Relaxed structures: amorphous SiO2/HfO2 with an oxide layer of 75% Ho and 25% Mo

Each slab has the added oxide between SiO2 below and HfO2 above. Learned potentials melted, quenched and relaxed it. DFT then relaxed only its middle, for up to 12 steps.

A slab (Hf24Ho6Mo2O111Si24), relaxed in r2SCAN:
167
Lattice="10.5 0 0 0 10.5 0 0 0 30" pbc="T T F"
O 7.487 4.775 5.398
O 4.785 4.361 5.507
O 6.222 2.207 5.67
O 9.976 4.324 5.831
O 2.153 3.563 5.867
O 9.567 6.902 5.863
Si 6.265 3.812 5.956
O 1.538 8.068 6.083
O 0.274 1.742 6.157
Si 8.825 5.439 6.161
O 6.051 10.086 6.23
O 8.296 1.01 6.324
O 9.984 9.557 6.252
Si 0.625 3.317 6.401
Si 3.409 4.463 6.39
O 2.889 5.972 6.412
O 4.306 8.141 6.487
Si 10.488 8.053 6.601
Si 9.77 0.587 6.745
Si 6.728 1.001 6.654
Si 2.859 7.511 6.852
Si 5.507 8.925 7.233
O 6.395 3.799 7.577
O 8.242 5.737 7.647
O 6.797 7.999 7.671
O 3.838 4.085 7.924
O 0.604 3.731 7.955
O 6.477 1.127 8.282
O 0.049 7.833 8.253
O 9.853 0.628 8.351
O 2.609 7.785 8.435
Si 7.15 6.618 8.464
Si 5.287 4.387 8.586
O 4.895 9.647 8.552
O 5.663 5.964 8.652
Si 1.306 8.306 9.165
O 1.427 9.902 9.224
Si 5.957 0.045 9.35
Si 0.11 4.035 9.468
Si 0.169 0.265 9.74
O 0.04 5.628 9.723
O 7.249 9.738 9.808
O 7.673 6.865 9.983
O 9.294 3.333 10.079
O 5.314 3.709 10.05
O 1.356 3.629 10.464
O 5.178 0.563 10.629
O 1.202 7.724 10.648
O 9.677 9.859 10.639
O 0.886 1.262 10.815
Si 0.373 6.425 11.088
Si 8.142 9.971 11.143
Si 4.774 3.685 11.567
Si 7.972 7.124 11.554
Si 0.971 2.641 11.675
O 7.804 0.876 11.804
Ho 8.296 2.864 11.93
O 3.787 4.895 11.943
O 9.505 6.755 11.855
Si 4.444 0.724 12.016
O 4.073 2.292 11.969
O 7.761 8.655 12.03
O 1.21 5.61 12.173
O 3.183 10.232 12.223
O 6.13 3.807 12.468
O 7.073 6.178 12.506
O 10.242 2.557 12.729
O 1.995 3.251 12.922
Si 2.442 4.877 12.867
O 1.456 8.442 13.247
O 5.368 0.448 13.322
Si 6.766 4.951 13.524
Si 2.759 9.393 13.562
O 9.847 10.299 13.635
O 8.022 4.057 14.008
O 2.671 5.624 14.256
O 4.033 8.792 14.369
Mo 0.083 9.005 14.454
O 1.944 10.473 14.55
Ho 0.943 2.132 14.739
O 5.846 5.43 14.724
O 9.365 7.771 14.72
Mo 5.447 0.147 15.162
O 6.215 1.671 15.484
O 6.498 9.302 15.575
Ho 5.313 7.223 15.697
O 1.604 7.996 15.813
O 9.735 2.371 15.892
O 1.943 3.719 15.878
Hf 1.905 5.929 16.09
Ho 7.927 3.26 16.184
O 10.386 9.739 16.233
O 4.061 0.104 16.292
Hf 2.141 9.765 16.647
O 1.561 1.229 16.827
O 10.453 6.085 16.899
O 3.649 6.593 16.934
Ho 9.047 7.85 16.986
O 7.049 6.851 17.1
O 7.818 1.532 17.396
Hf 2.171 2.929 17.741
Ho 9.952 1.057 17.771
O 2.002 4.978 18.033
O 8.414 4.368 18.428
O 0.382 3.101 18.53
O 1.568 9.592 18.483
O 8.562 9.555 18.492
O 5.258 5.084 18.738
O 5.473 10.116 18.665
O 3.774 2.755 18.907
Hf 0.061 5.299 18.853
Hf 7.091 5.948 18.942
Hf 7.129 0.645 18.996
Hf 3.39 5.992 19.061
O 9.073 6.92 19.119
O 3.744 7.822 19.541
O 1.388 6.768 19.643
O 9.022 1.462 19.759
O 6.575 2.291 19.989
O 6.67 7.552 20.053
Hf 5.037 3.585 20.201
Hf 1.776 8.695 20.243
Hf 8.542 3.282 20.301
Hf 8.591 8.582 20.282
Hf 5.138 9.036 20.256
O 10.056 4.631 20.68
O 6.932 4.703 20.71
O 3.536 4.901 20.736
O 10.4 9.38 20.707
O 3.356 9.916 20.818
O 7.042 9.963 20.779
O 1.624 3.429 22.408
O 5.127 3.426 22.406
O 8.621 3.428 22.405
O 1.629 8.679 22.412
O 5.122 8.677 22.405
O 8.623 8.677 22.408
O 1.624 0.707 22.604
O 5.122 0.705 22.605
O 8.624 0.704 22.602
O 1.625 5.957 22.602
O 5.125 5.955 22.6
O 8.625 5.956 22.602
Hf 3.374 4.843 22.888
Hf 6.873 4.843 22.889
Hf 10.373 4.844 22.89
Hf 3.373 10.092 22.894
Hf 6.872 10.093 22.89
Hf 10.374 10.094 22.893
Hf 1.624 2.18 23.992
Hf 5.123 2.18 23.993
Hf 8.623 2.18 23.99
Hf 1.626 7.428 23.994
Hf 5.125 7.429 23.99
Hf 8.624 7.429 23.993
O 3.372 1.033 24.419
O 6.874 1.034 24.415
O 10.373 1.035 24.417
O 3.375 3.475 24.364
O 6.874 3.477 24.366
O 10.371 3.476 24.363
O 3.375 6.282 24.415
O 6.874 6.284 24.414
O 10.375 6.283 24.417
O 3.377 8.724 24.37
O 6.871 8.726 24.365
O 10.373 8.725 24.368

A slab (Hf24Ho6Mo2O111Si24), relaxed in r2SCAN:
167
Lattice="10.5 0 0 0 10.5 0 0 0 30" pbc="T T F"
O 8.751 1.072 5.374
O 0.899 1.515 5.491
O 9.747 3.645 5.582
O 7.981 8.925 5.652
O 6.188 0.344 5.852
O 3.649 1.097 5.906
O 9.071 6.394 5.858
Si 9.928 2.061 5.962
Si 7.746 10.481 6.091
O 7.373 4.471 6.23
Si 8.949 4.845 6.363
Si 2.13 1.106 6.489
Si 8.864 7.868 6.533
O 10.311 8.581 6.612
Si 5.07 1.144 6.704
O 5.533 2.681 6.87
O 1.906 10.106 7.066
Si 6.373 3.944 7.381
O 9.815 1.931 7.591
O 2.064 2.247 7.623
O 8.029 0.079 7.697
O 5.334 5.141 7.722
Si 0.784 9.171 7.749
O 9.45 4.824 7.92
O 8.181 7.773 8.018
O 4.922 0.519 8.204
O 1.421 7.861 8.435
Si 9.256 0.728 8.53
O 7.304 3.575 8.675
O 10.433 10.126 8.761
O 3.167 4.187 8.871
Si 4.35 5.271 8.99
Si 2.384 2.801 9.086
O 3.718 6.763 9.07
Si 8.512 4.566 9.244
Si 2.228 7.147 9.623
Si 8.011 7.621 9.638
Si 4.594 0.813 9.803
O 3.453 1.922 9.883
O 8.112 6.004 9.871
O 1.076 2.875 10.007
O 8.958 0.737 10.116
O 6.607 8.148 10.201
O 5.23 4.963 10.291
O 9.2 3.735 10.415
O 1.504 5.927 10.353
O 9.228 8.458 10.375
O 3.835 10.101 10.631
O 5.871 1.248 10.7
O 2.656 8.114 10.841
Si 9.75 9.933 10.867
O 0.905 10.065 10.959
Si 0.028 3.263 11.189
Si 2.378 9.635 11.435
Ho 4.979 8.014 11.473
Si 4.811 4.681 11.845
O 3.196 4.55 11.899
Si 1.81 5.432 11.93
O 10.207 2.034 12.154
O 0.598 4.403 12.169
Si 6.08 1.803 12.252
O 5.532 3.329 12.329
O 9.22 10.147 12.395
O 5.26 6.077 12.534
O 7.633 1.778 12.692
O 1.907 6.631 12.937
Si 9.107 1.171 12.962
O 2.582 9.61 12.98
O 5.227 0.838 13.221
O 5.144 8.693 13.527
Si 5.339 10.134 14.319
O 9.599 1.193 14.503
Ho 2.381 7.969 14.476
Ho 5.69 6.611 14.676
O 6.787 10.121 15.023
O 3.692 6.651 15.366
O 7.507 7.364 15.506
O 4.159 10.29 15.488
O 5.899 4.686 15.573
O 0.832 7.092 15.716
O 9.652 4.676 15.899
Mo 10.069 0.981 16.293
O 1.265 1.354 16.435
Hf 7.522 8.988 16.523
O 9.441 9.803 16.5
Mo 0.305 5.716 16.697
O 1.817 4.743 16.769
Ho 4.076 5.033 16.839
Ho 7.547 5.279 16.9
Si 4.728 0.168 17.03
O 5.516 1.568 17.012
O 8.999 2.161 16.979
O 5.691 6.553 17.217
O 9.261 6.736 17.312
O 5.653 9.37 17.363
O 3.699 0.475 18.323
O 4.019 3.382 18.542
O 0.062 0.783 18.645
O 7.338 3.551 18.593
O 7.628 8.637 18.616
Ho 2.027 2.168 18.703
O 0.188 3.403 18.746
O 0.604 6.004 18.74
O 3.71 6.024 18.825
O 7.418 0.938 18.917
Hf 5.745 2.224 18.939
O 0.452 8.545 18.899
O 3.745 8.48 18.907
O 7.434 6.168 19.013
Hf 5.538 7.423 18.995
Hf 9.076 2.216 19.159
Hf 9.212 7.426 19.229
Hf 2.113 7.441 19.379
Hf 0.392 4.663 20.347
Hf 3.866 4.672 20.337
Hf 3.83 10.027 20.289
Hf 7.404 10.018 20.316
Hf 0.369 10.075 20.311
O 2.142 3.622 20.42
Hf 7.323 4.769 20.4
O 5.685 8.966 20.43
O 5.637 3.638 20.533
O 2.121 0.897 20.575
O 5.423 0.986 20.618
O 9.033 3.644 20.63
O 9.117 8.942 20.637
O 5.53 6.197 20.74
O 9.175 0.961 20.816
O 9.267 6.159 20.799
O 2.111 8.897 20.77
O 2.08 6.123 20.866
O 3.855 5.039 22.45
O 7.356 5.04 22.447
O 0.355 10.296 22.447
O 3.857 10.291 22.445
O 7.361 10.289 22.445
O 0.363 5.046 22.452
O 0.358 2.324 22.638
O 3.858 2.317 22.642
O 7.36 2.316 22.641
O 0.36 7.572 22.641
O 3.858 7.565 22.644
O 7.36 7.566 22.642
Hf 2.106 1.205 22.927
Hf 5.608 1.203 22.929
Hf 9.11 1.204 22.931
Hf 2.108 6.453 22.936
Hf 5.608 6.452 22.933
Hf 9.11 6.455 22.931
Hf 0.359 3.789 24.033
Hf 3.857 3.788 24.033
Hf 7.359 3.788 24.031
Hf 0.359 9.042 24.031
Hf 3.859 9.039 24.029
Hf 7.36 9.039 24.03
O 2.109 5.083 24.412
O 5.607 5.081 24.405
O 9.106 5.082 24.403
O 2.107 10.334 24.4
O 5.608 10.332 24.402
O 9.107 10.332 24.406
O 2.106 2.64 24.457
O 5.609 2.64 24.455
O 9.11 2.64 24.459
O 2.109 7.893 24.46
O 5.609 7.891 24.456
O 9.11 7.891 24.458

A slab (Hf24Ho6Mo2O111Si24), relaxed in r2SCAN:
167
Lattice="10.5 0 0 0 10.5 0 0 0 30" pbc="T T F"
O 8.5 3.417 5.138
O 6.526 1.433 5.656
Si 7.221 2.867 6.058
O 3.839 0.305 6.226
O 5.876 3.805 6.271
Si 9.366 3.855 6.528
Si 5.399 0.698 6.623
O 0.466 3.497 6.748
O 9.153 5.465 6.68
O 6.089 9.77 6.891
O 1.533 9.385 7.077
Si 2.679 0.043 7.374
O 8.234 2.994 7.41
O 3.312 3.668 7.371
O 7.688 7.738 7.468
O 1.906 1.447 7.606
Si 4.943 3.433 7.581
Si 1.785 3.06 7.673
O 5.182 1.82 7.813
Si 8.811 6.591 7.801
O 10.291 7.312 7.993
Si 6.584 8.789 8.058
Si 1.046 8.331 8.256
O 2.461 7.602 8.7
O 5.242 8.067 8.681
O 3.459 9.999 8.72
O 5.672 4.279 8.761
O 8.081 5.749 8.998
O 7.314 9.8 9.107
O 1.367 3.552 9.169
Si 3.756 8.474 9.252
O 0.505 9.265 9.47
Si 6.815 4.982 9.698
O 6.983 1.246 10.576
O 6.069 6.109 10.616
Si 7.58 10.272 10.625
Si 1.84 3.734 10.715
O 7.365 3.84 10.715
O 3.674 8.607 10.811
O 9.158 10.323 10.862
Si 0.004 9.477 10.973
O 3.294 4.391 11.088
O 1.946 2.237 11.3
Si 6.757 2.535 11.476
O 0.726 4.602 11.543
O 5.163 2.645 11.677
O 1.082 10.348 11.8
O 10.301 8.173 11.902
O 6.988 9.403 11.871
Si 5.865 6.344 12.201
Si 1.044 1.363 12.301
O 10.05 1.997 12.27
Si 4.276 3.834 12.291
Si 3.537 8.38 12.387
O 4.744 7.359 12.67
O 2.166 7.595 12.692
O 5.372 4.928 12.839
O 7.485 2.296 12.908
O 7.218 7 12.852
Si 0.195 4.721 13.06
Si 0.658 7.753 13.242
O 3.772 9.73 13.2
O 9.164 4.195 13.333
Si 7.259 8.646 13.299
Si 9.001 2.528 13.413
O 3.447 3.371 13.568
O 0.018 6.252 13.556
O 1.625 1.42 13.804
O 8.607 8.678 14.135
O 1.04 3.916 14.167
O 6.133 9.2 14.387
Si 2.244 2.785 14.467
O 0.633 8.469 14.667
O 9.422 1.901 14.802
O 3.216 6.064 14.927
Ho 8.489 6.191 14.905
O 4.009 1.179 14.951
Mo 4.502 9.983 15.022
O 6.285 6.576 15.178
O 3.491 8.685 15.603
Ho 9.913 10.305 15.586
Mo 4.744 5.735 15.668
O 5.08 4.022 15.848
O 2.255 2.782 16.058
O 8.681 4.561 16.305
Ho 10.475 3.401 16.597
Ho 1.719 7.678 16.588
O 8.165 9.875 16.683
O 5.182 10.281 16.725
O 8.445 7.035 16.817
O 1.132 9.889 16.843
Ho 6.736 8.316 16.919
Ho 4.326 2.264 16.969
O 0.919 5.629 17.095
O 4.624 6.483 17.261
O 9.692 1.507 17.409
Hf 8.314 5.445 18.178
Hf 8.359 0.44 18.405
O 3.231 1.149 18.511
O 6.348 1.522 18.476
O 3.765 3.672 18.555
O 10.013 4.035 18.678
O 6.673 4.226 18.698
O 1.145 7.915 18.658
O 6.739 6.748 18.799
O 3.364 9.156 18.804
O 6.653 9.418 18.821
Hf 1.516 10.276 18.767
O 2.977 6.081 19.138
O 9.955 9.89 19.091
Hf 4.916 0.054 19.152
Hf 4.92 5.405 19.196
Hf 0.977 5.641 19.153
O 9.523 6.497 19.42
O 1.194 1.609 19.871
O 8.418 1.603 20.125
Hf 3.082 2.644 20.158
Hf 6.652 2.813 20.21
Hf 10.053 2.819 20.337
Hf 2.941 7.778 20.328
Hf 10.218 8.213 20.302
Hf 6.545 8.076 20.37
O 4.82 1.574 20.513
O 1.393 4.056 20.621
O 4.857 6.867 20.57
O 8.349 4.032 20.808
O 4.941 4.11 20.773
O 8.341 8.893 20.834
O 1.481 9.402 20.753
O 5 9.383 20.802
O 1.226 6.803 20.864
O 3.132 2.893 22.43
O 6.628 2.897 22.432
O 10.134 2.901 22.428
O 3.133 8.145 22.421
O 6.633 8.149 22.425
O 10.133 8.151 22.429
O 3.134 0.172 22.623
O 6.635 0.176 22.618
O 10.134 0.177 22.615
O 3.132 5.419 22.617
O 6.634 5.424 22.619
O 10.132 5.428 22.626
Hf 1.38 4.309 22.912
Hf 4.883 4.304 22.911
Hf 8.384 4.311 22.913
Hf 1.383 9.559 22.907
Hf 4.885 9.558 22.907
Hf 8.384 9.56 22.907
Hf 3.134 1.642 24.014
Hf 6.634 1.642 24.013
Hf 10.135 1.644 24.009
Hf 3.134 6.892 24.004
Hf 6.634 6.895 24.008
Hf 10.134 6.898 24.014
O 1.382 0.494 24.436
O 4.886 0.495 24.435
O 8.384 0.494 24.436
O 1.379 2.936 24.386
O 4.879 2.937 24.39
O 8.385 2.936 24.383
O 1.385 5.747 24.437
O 4.883 5.746 24.431
O 8.381 5.748 24.442
O 1.385 8.188 24.38
O 4.883 8.187 24.379
O 8.383 8.189 24.381

A slab (Hf24Ho6Mo2O111Si24), relaxed in r2SCAN:
167
Lattice="10.5 0 0 0 10.5 0 0 0 30" pbc="T T F"
O 1.021 2.878 5.52
O 8.848 3.365 5.5
O 8.934 8.699 5.647
O 9.662 0.844 5.65
O 3.728 3.622 5.685
O 1.872 5.429 5.706
O 8.555 5.945 5.729
O 5.6 1.878 5.988
Si 10.038 2.383 6.04
O 6.349 4.383 5.981
Si 2.183 3.877 6.115
Si 7.954 4.515 6.246
O 3.03 7.819 6.334
Si 5.149 3.364 6.433
Si 9.135 7.288 6.449
Si 8.817 10.15 6.382
O 4.617 9.996 6.502
O 7.244 10.468 6.499
O 0.26 7.228 6.626
Si 1.817 6.752 6.662
Si 5.798 0.552 6.878
Si 4.233 8.568 7.169
O 5.679 7.827 7.364
O 10.024 2.492 7.667
O 2.139 3.711 7.736
O 8.223 7.359 7.807
O 8.171 4.303 7.861
O 9.385 9.998 7.883
O 4.959 3.397 8.061
O 2.187 6.271 8.173
O 5.723 0.973 8.46
Si 6.803 7.678 8.533
Si 9.48 3.697 8.609
O 0.044 4.913 8.712
O 3.749 8.803 8.683
O 1.15 9.013 8.68
Si 1.66 4.864 8.768
Si 5.244 2.315 9.223
Si 10.202 9.527 9.164
O 6.25 6.413 9.415
Si 2.456 8.742 9.649
O 7.085 8.812 9.713
O 3.855 2.216 10.027
O 9.253 2.929 9.983
O 9.551 8.359 10.1
O 10.121 0.323 10.178
O 2.381 4.531 10.179
O 1.313 2.236 10.27
O 6.38 2.715 10.291
Si 10.306 1.855 10.577
O 2.404 7.425 10.6
Si 2.645 3.018 10.715
O 2.471 9.996 10.68
Si 6.077 6.413 11.035
Si 8.151 8.451 10.965
O 5.738 4.928 11.548
O 7.525 7.029 11.571
O 4.81 7.263 11.552
Si 6.367 3.465 11.733
Si 3.24 7.133 12.001
O 7.901 3.744 12.138
O 10.015 2.076 12.165
O 2.88 2.965 12.313
O 8.456 9.299 12.304
Si 2.649 10.039 12.283
O 3.892 0.521 12.574
O 5.477 2.59 12.78
O 2.781 5.928 12.911
O 2.984 8.544 12.859
Si 9.137 3.224 13.018
Si 3.98 2.043 13.134
O 1.321 10.362 13.138
Ho 9.7 0.246 13.485
O 10.073 4.294 13.667
O 0.298 7.065 13.904
O 8.404 2.109 14.01
O 6.452 7.757 14.245
Ho 8.757 7.493 14.278
Ho 1.368 5.298 14.462
O 3.546 2.006 14.671
O 6.735 4.111 14.706
Ho 1.544 8.551 14.82
O 9.804 9.274 15.025
O 0.155 1.395 15.233
O 3.739 7.663 15.198
Mo 7.5 2.866 15.57
Mo 5.378 8.068 15.59
Hf 1.923 1.81 15.878
O 5.382 9.826 15.955
O 7.756 0.758 16.151
O 1.797 3.771 16.155
O 1.63 6.839 16.225
O 8.436 7.047 16.303
O 8.69 3.673 16.529
O 1.813 10.142 16.54
Ho 9.736 0.093 16.795
O 6.327 2.623 16.985
O 5.941 7.115 16.978
Hf 6.222 0.436 17.462
O 1.771 1.762 17.945
Hf 2.384 7.072 17.98
O 4.337 1.112 18.102
Hf 7.785 7.31 18.075
O 3.698 5.487 18.231
O 3.79 8.675 18.22
O 9.13 8.907 18.188
O 9.266 1.82 18.265
Ho 2.166 3.894 18.369
Hf 2.514 10.359 18.49
Hf 7.758 3.257 18.561
O 8.395 5.287 18.577
O 6.475 9.266 18.578
O 1.007 5.806 18.781
O 1.337 8.56 18.849
O 6.73 1.425 19.244
O 6.028 3.804 19.499
O 6.177 6.885 19.641
Hf 5.003 8.598 19.829
O 1.035 0.197 19.884
Hf 10.307 1.77 19.936
Hf 4.936 1.939 19.891
O 0.722 3.552 19.921
Hf 9.959 5.23 19.876
Hf 4.848 5.388 19.866
Hf 10.156 8.99 19.899
O 3.913 0.011 20.326
O 3.622 3.527 20.268
O 9.209 7.143 20.293
O 9.037 0.088 20.445
O 8.769 3.445 20.361
O 3.663 7.078 20.402
O 4.871 1.809 22.024
O 10.118 1.806 22.004
O 4.869 5.308 22.023
O 10.119 5.301 22.008
O 4.872 8.803 22.022
O 10.119 8.807 22.006
O 2.343 1.805 22.211
O 7.59 1.802 22.208
O 2.345 5.302 22.214
O 7.59 5.304 22.201
O 2.346 8.807 22.213
O 7.591 8.802 22.198
Hf 3.46 0.056 22.506
Hf 8.707 0.053 22.485
Hf 3.461 3.553 22.509
Hf 8.708 3.554 22.486
Hf 3.462 7.055 22.506
Hf 8.71 7.053 22.486
Hf 0.867 1.803 23.594
Hf 6.126 1.801 23.605
Hf 0.871 5.3 23.596
Hf 6.127 5.303 23.603
Hf 0.87 8.804 23.594
Hf 6.128 8.8 23.601
O 7.274 0.047 24.019
O 2.016 0.054 24.027
O 4.831 0.056 23.977
O 10.075 0.059 23.959
O 2.018 3.551 24.03
O 4.832 3.557 23.983
O 7.275 3.554 24.019
O 10.076 3.553 23.961
O 2.017 7.053 24.023
O 4.831 7.055 23.982
O 7.275 7.053 24.017
O 10.077 7.054 23.96

A slab (Hf24Ho6Mo2O111Si24), relaxed in r2SCAN:
167
Lattice="10.5 0 0 0 10.5 0 0 0 30" pbc="T T F"
O 0.058 4.29 5.291
O 0.013 8.662 5.283
O 9.067 2.102 5.399
O 8.322 10.027 5.361
O 1.52 6.485 5.533
O 8.272 7.332 5.556
O 2.578 8.879 5.622
O 6.614 1.457 5.68
O 2.605 4.09 5.656
O 8.034 4.657 5.753
Si 9.034 8.709 5.932
Si 8.101 0.973 6.035
Si 9.26 3.594 5.959
Si 1.323 4.971 6.03
Si 1.286 8.006 6.011
O 4.821 10.1 6.046
O 4.25 2.17 6.14
O 4.728 7.453 6.177
Si 5.319 1.043 6.536
O 4.949 4.838 6.478
Si 3.943 8.838 6.472
Si 3.852 3.66 6.568
Si 8.076 6.075 6.56
Si 5.199 6.271 7.183
O 6.773 6.34 7.444
O 9.481 3.463 7.577
O 9.29 6.03 7.641
O 1.049 8.034 7.623
O 9.126 8.83 7.557
O 8.233 0.871 7.658
O 1.112 4.947 7.658
O 5.707 0.946 8.126
O 3.523 3.583 8.128
O 3.565 8.89 8.052
Si 10.117 4.784 8.281
O 4.507 6.543 8.63
Si 10.39 8.672 8.559
Si 7.152 0.854 8.877
O 1.491 1.993 8.905
Si 3.58 7.713 9.214
O 0.346 10.091 9.231
Si 2.701 3.074 9.444
O 10.053 7.567 9.639
O 10.414 4.954 9.83
O 2.224 6.97 9.793
O 7.507 10.01 9.751
Si 0.548 1.068 9.888
O 7.159 2.076 9.962
O 9.635 1.829 10.066
O 2.231 4.387 10.325
Si 1.321 5.731 10.369
O 4.367 8.44 10.383
O 3.611 2.309 10.557
Si 8.365 2.012 11.051
Si 9.553 7.221 11.117
Si 7.842 9.646 11.317
O 1.071 0.974 11.428
O 8.449 6.139 11.377
O 4.809 0.252 11.525
O 9.136 8.723 11.622
O 0.494 6.404 11.691
Si 4.948 9.155 11.671
Si 4.168 1.668 11.935
O 6.545 8.902 11.899
O 8.173 0.625 11.974
O 4.579 5.066 12.034
O 8.514 3.072 12.215
Si 1.318 1.517 12.946
O 5.202 2.466 12.894
Ho 9.385 4.946 12.889
O 4.201 8.526 12.916
O 2.961 1.325 13.051
O 0.925 3.124 13.158
Mo 4.753 4.535 13.634
O 8.616 6.746 13.936
O 0.478 0.791 14.119
Ho 8.665 1.496 14.236
O 8.257 9.671 14.166
O 3.446 3.59 14.334
O 6.436 4.406 14.409
O 0.947 5.263 14.748
O 4.234 6.032 14.659
Hf 4.673 8.056 14.729
O 9.458 3.534 14.75
Si 0.602 3.686 14.758
Mo 8.451 8.15 14.978
Ho 4.537 1.613 15.068
O 6.641 7.695 15.398
O 4.835 9.953 15.383
O 6.817 1.846 15.548
O 10.201 8.046 15.529
O 2.802 8.251 15.506
O 1.304 2.83 15.915
Ho 2.465 6.092 16.13
O 9.352 0.841 16.241
Hf 6.586 3.799 16.379
Hf 0.826 0.911 16.527
O 3.025 0.925 16.592
O 4.797 3.212 16.77
O 4.576 7.533 17.013
O 8.274 8.569 17.039
Hf 3.539 9.464 16.984
Ho 7.563 0.774 17.484
O 7 5.567 17.464
Hf 10.263 7.832 17.542
O 1.252 9.6 17.535
Hf 6.456 7.627 17.594
O 7.779 2.995 17.83
O 2.188 4.743 17.814
O 5.768 9.827 17.937
O 1.571 7.154 18.026
Ho 3.023 2.777 18.246
O 1.005 1.797 18.306
O 9.765 6.027 18.302
Hf 8.368 4.615 18.901
O 9.101 0.375 19.03
O 3.505 9.203 19
Hf 1.161 5.42 19.399
O 10.12 8.489 19.448
O 4.281 1.524 19.493
O 7.1 7.863 19.462
O 10.106 3.773 19.557
Hf 1.641 8.937 19.593
Hf 4.958 10.332 19.916
Hf 10.316 1.734 19.964
Hf 8.37 9.225 20.093
O 6.908 0.223 20.329
O 2.308 4.032 20.308
O 1.219 0.182 20.471
O 7.346 4.355 20.479
O 1.947 7.192 20.55
O 8.854 1.641 21.528
O 3.786 10.01 21.663
O 0.789 2.224 21.774
O 0.544 5.49 21.83
O 8.735 6.56 21.959
O 8.907 9.391 22.015
O 5.318 5.774 22.075
O 6.222 9.149 22.157
Hf 1.826 3.943 22.321
Hf 6.81 4.256 22.342
Hf 7.252 0.494 22.424
Hf 2.111 0.598 22.356
O 6.115 2.334 22.497
Hf 1.717 7.205 22.578
O 1.26 9.174 22.693
O 3.138 2.494 22.848
Hf 7.389 7.678 23.104
Hf 9.809 2.179 23.267
O 2.754 5.4 23.327
O 8.443 3.674 23.388
Hf 9.598 5.487 23.484
Hf 4.597 9.314 23.559
Hf 9.982 9.458 23.725
O 7.32 5.75 23.79
O 3.301 7.728 23.785
O 8.632 0.636 23.932
O 0.63 0.73 23.877
Hf 4.724 2.085 23.93
O 0.405 3.868 23.909
Hf 4.608 5.987 23.89
O 5.916 0.395 24.05
O 0.181 7.147 23.97
O 3.402 0.377 24.089
O 5.686 7.7 24.323
O 5.055 4.035 24.404
O 8.448 8.436 24.497
